Relaxed structures: R-3 CaSnO3(01-12) on Cmcm Sr2Ta2O7(010)

2 cells of CaSnO3(01-12) on 3 of Sr2Ta2O7(010), with [2-1-10] along [001]; the film is strained by +3.4% and −1.1% in the plane and −1.1% along its normal. The learned potential PET-MAD placed the film on the substrate, for up to three pairs of terminations. DFT then relaxed up to 6 Å on each side of the interface, with the rest of the substrate held and the rest of the film rigid, and the same atoms of each slab alone.

The interface (20 Ca, 144 O, 20 Sn, 24 Sr and 24 Ta atoms), relaxed in r2SCAN+rVV10:
232
Lattice="0 5.6893 0 -11.8646 0 0 0 0 60.48" pbc="T T F"
O -9.886 2.858 7.585
O -5.931 2.858 7.585
O -1.976 2.858 7.585
O -9.887 5.657 7.597
O -5.932 5.657 7.597
O -1.977 5.657 7.597
Sr -7.91 4.257 8.09
Sr -3.955 4.257 8.09
Sr 0 4.257 8.09
Ta -9.885 1.418 8.704
Ta -5.931 1.418 8.704
Ta -1.976 1.418 8.704
O -7.909 1.422 9.067
O -3.955 1.422 9.067
O 0 1.422 9.067
O -9.888 0.03 10.434
O -5.933 0.03 10.434
O -1.978 0.03 10.434
O -9.89 2.824 10.426
O -5.935 2.824 10.426
O -1.98 2.824 10.426
Sr -11.859 1.424 11.67
Sr -7.904 1.424 11.67
Sr -3.95 1.424 11.67
Ta -9.882 4.268 11.658
Ta -5.928 4.268 11.658
Ta -1.973 4.268 11.658
O -7.91 4.267 11.866
O -3.955 4.267 11.866
O 0 4.267 11.866
O -9.887 0 13.148
O -5.932 0 13.148
O -1.977 0 13.148
O -9.887 2.845 13.148
O -5.932 2.845 13.148
O -1.977 2.845 13.148
O -7.91 1.422 14.429
O -3.955 1.422 14.429
O 0 1.422 14.429
Ta -9.887 1.422 14.645
Ta -5.932 1.422 14.645
Ta -1.977 1.422 14.645
Sr -7.91 4.267 14.603
Sr -3.955 4.267 14.603
Sr 0 4.267 14.603
O -9.887 2.893 15.853
O -5.932 2.893 15.853
O -1.977 2.893 15.853
O -9.887 5.641 15.853
O -5.932 5.641 15.853
O -1.977 5.641 15.853
O -7.91 4.267 17.212
O -3.955 4.267 17.212
O 0 4.267 17.212
Ta -9.887 4.267 17.499
Ta -5.932 4.267 17.499
Ta -1.977 4.267 17.499
O -9.887 2.907 18.77
O -5.932 2.907 18.77
O -1.977 2.907 18.77
O -9.887 5.627 18.77
O -5.932 5.627 18.77
O -1.977 5.627 18.77
Sr -7.91 1.422 18.936
Sr -3.955 1.422 18.936
Sr 0 1.422 18.936
Sr -9.887 4.267 20.952
Sr -5.932 4.267 20.952
Sr -1.977 4.267 20.952
O -7.91 0.062 21.118
O -3.955 0.062 21.118
O 0 0.062 21.118
O -7.91 2.783 21.118
O -3.955 2.783 21.118
O 0 2.783 21.118
Ta -7.91 1.422 22.39
Ta -3.955 1.422 22.39
Ta 0 1.422 22.39
O -9.887 1.422 22.676
O -5.932 1.422 22.676
O -1.977 1.422 22.676
O -7.91 0.048 24.035
O -3.955 0.048 24.035
O 0 0.048 24.035
O -7.91 2.796 24.035
O -3.955 2.796 24.035
O 0 2.796 24.035
Ta -7.91 4.267 25.244
Ta -3.955 4.267 25.244
Ta 0 4.267 25.244
Sr -9.887 1.422 25.286
Sr -5.932 1.422 25.286
Sr -1.977 1.422 25.286
O -9.887 4.267 25.459
O -5.932 4.267 25.459
O -1.977 4.267 25.459
O -7.91 0 26.74
O -3.955 0 26.74
O 0 0 26.74
O -7.91 2.845 26.74
O -3.955 2.845 26.74
O 0 2.845 26.74
O -9.893 1.453 28.016
O -1.971 1.467 28.022
O -5.934 1.35 28.061
Ta -7.917 1.435 28.231
Ta -3.949 1.45 28.241
Sr -9.904 4.246 28.201
Sr -1.973 4.249 28.188
Sr -5.935 4.313 28.173
Ta -0.004 1.399 28.256
O -4.023 3.004 29.329
O -7.869 2.962 29.388
O -0.002 5.504 29.355
O -8.05 0.025 29.492
O -3.826 0.032 29.505
O -11.825 2.738 29.584
O -5.94 4.649 30.825
O -1.962 4.008 30.864
O -9.915 4.101 30.861
Ta -7.895 4.257 31.103
Ta -3.955 4.275 31.082
Ta -0.024 4.333 31.167
Sr -9.882 1.627 31.896
O -0.08 0.245 31.988
O -4.257 2.736 31.983
O -7.673 2.784 32.141
Sr -5.938 1.059 32.307
O -8.161 5.566 32.402
Sr -2.072 1.753 32.49
O -3.7 5.466 32.501
O -11.836 3.166 32.699
O -9.793 1.828 34.347
O -3.749 1.959 34.56
Ca -8.709 5.5 34.645
O -6.503 0.862 34.698
O -0.938 1.051 34.676
Sn -11.549 2.682 34.833
Ca -2.992 5.442 34.79
Sn -5.505 2.58 35.247
O -1.249 3.913 35.41
O -7.129 3.782 35.544
O -10.512 4.374 35.59
O -4.554 4.289 35.921
Sn -0.221 5.545 36.325
Ca -8.918 2.57 36.48
Sn -6.141 5.459 36.489
Ca -2.699 2.554 36.57
O -11.228 1.704 36.732
O -5.2 1.542 36.947
O -8.078 0.429 36.962
O -2.17 0.391 36.985
O -0.243 4.777 38.276
O -6.223 4.733 38.383
O -9.047 3.594 38.585
O -3.085 3.589 38.609
Ca -11.305 2.649 38.783
Ca -5.349 2.646 38.852
Sn -8.136 5.439 38.913
Sn -2.175 5.437 38.904
O -9.659 0.947 39.565
O -3.727 0.947 39.565
O -7.037 1.414 39.757
O -1.105 1.414 39.757
Sn -8.589 2.605 40.418
Sn -2.657 2.605 40.418
Ca -11.336 5.429 40.552
Ca -5.404 5.429 40.552
O -7.665 4.446 40.723
O -1.733 4.446 40.723
O -10.527 3.291 40.969
O -4.595 3.291 40.969
O -8.667 1.914 42.351
O -2.735 1.914 42.351
O -11.532 0.761 42.596
O -5.599 0.761 42.596
Ca -7.859 5.466 42.768
Ca -1.927 5.466 42.768
Sn -10.606 2.6 42.902
Sn -4.674 2.6 42.902
O -6.226 3.791 43.563
O -0.294 3.791 43.563
O -9.536 4.258 43.755
O -3.604 4.258 43.755
Sn -11.088 5.45 44.416
Sn -5.156 5.45 44.416
Ca -7.903 2.584 44.549
Ca -1.97 2.584 44.549
O -10.165 1.601 44.72
O -4.232 1.601 44.72
O -7.094 0.446 44.966
O -1.162 0.446 44.966
O -11.166 4.758 46.348
O -5.234 4.758 46.348
O -8.098 3.606 46.594
O -2.166 3.606 46.594
Ca -10.358 2.621 46.766
Ca -4.426 2.621 46.766
Sn -7.173 5.445 46.899
Sn -1.24 5.445 46.899
O -8.725 0.947 47.56
O -2.793 0.947 47.56
O -6.103 1.414 47.752
O -0.171 1.414 47.752
Sn -7.641 2.606 48.42
Sn -1.709 2.606 48.42
Ca -10.402 5.413 48.498
Ca -4.47 5.413 48.498
O -6.722 4.451 48.716
O -0.79 4.451 48.716
O -9.562 3.311 48.984
O -3.63 3.311 48.984
O -7.684 1.946 50.358
O -1.752 1.946 50.358
O -10.562 0.771 50.456
O -4.629 0.771 50.456
Ca -6.962 5.441 50.795
Ca -1.029 5.441 50.795
Sn -9.646 2.586 50.911
Sn -3.714 2.586 50.911
O -11.226 3.726 51.594
O -5.294 3.726 51.594
O -8.629 4.238 51.861
O -2.697 4.238 51.861
Sn -10.197 5.505 52.244
Sn -4.264 5.505 52.244
O -9.111 1.494 52.631
O -3.179 1.494 52.631
Ca -6.976 2.441 52.612
Ca -1.044 2.441 52.612
O -6.023 0.428 52.886
O -0.091 0.428 52.886

The strained slab of R-3 CaSnO3(01-12) alone (20 Ca, 60 O and 20 Sn atoms), relaxed in r2SCAN+rVV10:
100
Lattice="0 5.6893 0 -11.8646 0 0 0 0 32" pbc="T T F"
O -9.744 1.93 6.782
O -3.812 1.93 6.782
O -6.659 0.875 7.034
O -0.727 0.875 7.034
Ca -8.79 5.608 7.062
Ca -2.858 5.608 7.062
Sn -11.497 2.544 7.426
Sn -5.565 2.544 7.426
O -7.134 3.807 7.798
O -1.202 3.807 7.798
O -10.473 4.325 8.068
O -4.541 4.325 8.069
Sn -6.125 5.463 8.745
Sn -0.193 5.463 8.745
Ca -8.798 2.609 8.872
Ca -2.866 2.609 8.872
O -11.154 1.595 9.208
O -5.221 1.595 9.208
O -8.088 0.411 9.306
O -2.155 0.41 9.306
O -6.206 4.739 10.668
O -0.274 4.739 10.668
O -9.043 3.601 10.945
O -3.111 3.601 10.945
Ca -11.296 2.639 11.17
Ca -5.364 2.639 11.17
Sn -8.124 5.443 11.245
Sn -2.192 5.443 11.245
O -9.664 0.946 11.908
O -3.731 0.946 11.908
O -7.041 1.413 12.1
O -1.109 1.413 12.1
Sn -8.593 2.605 12.761
Sn -2.661 2.605 12.761
Ca -11.34 5.429 12.895
Ca -5.408 5.429 12.895
O -7.67 4.445 13.066
O -1.737 4.445 13.066
O -10.531 3.291 13.312
O -4.599 3.291 13.312
O -8.671 1.913 14.694
O -2.739 1.913 14.694
O -11.536 0.761 14.939
O -5.603 0.761 14.939
Ca -7.863 5.465 15.111
Ca -1.931 5.465 15.111
Sn -10.61 2.6 15.245
Sn -4.678 2.6 15.245
O -6.23 3.791 15.906
O -0.298 3.791 15.906
O -9.54 4.258 16.098
O -3.608 4.258 16.098
Sn -11.092 5.449 16.759
Sn -5.16 5.449 16.759
Ca -7.907 2.584 16.892
Ca -1.974 2.584 16.892
O -10.169 1.601 17.064
O -4.236 1.601 17.064
O -7.098 0.446 17.309
O -1.166 0.446 17.309
O -11.17 4.758 18.691
O -5.238 4.758 18.691
O -8.102 3.606 18.937
O -2.17 3.606 18.937
Ca -10.362 2.621 19.109
Ca -4.43 2.621 19.109
Sn -7.177 5.444 19.242
Sn -1.245 5.444 19.242
O -8.729 0.946 19.903
O -2.797 0.946 19.903
O -6.107 1.413 20.095
O -0.175 1.413 20.095
Sn -7.646 2.606 20.763
Sn -1.713 2.606 20.763
Ca -10.407 5.412 20.841
Ca -4.474 5.412 20.841
O -6.726 4.45 21.059
O -0.794 4.45 21.059
O -9.567 3.311 21.327
O -3.634 3.311 21.327
O -7.688 1.946 22.701
O -1.756 1.946 22.701
O -10.566 0.771 22.799
O -4.633 0.771 22.799
Ca -6.966 5.441 23.138
Ca -1.033 5.441 23.138
Sn -9.65 2.585 23.254
Sn -3.718 2.585 23.254
O -11.23 3.725 23.937
O -5.298 3.725 23.937
O -8.633 4.238 24.204
O -2.701 4.238 24.204
Sn -10.201 5.505 24.587
Sn -4.268 5.505 24.587
O -9.115 1.494 24.974
O -3.183 1.494 24.974
Ca -6.98 2.441 24.955
Ca -1.048 2.441 24.955
O -6.027 0.428 25.229
O -0.095 0.428 25.229
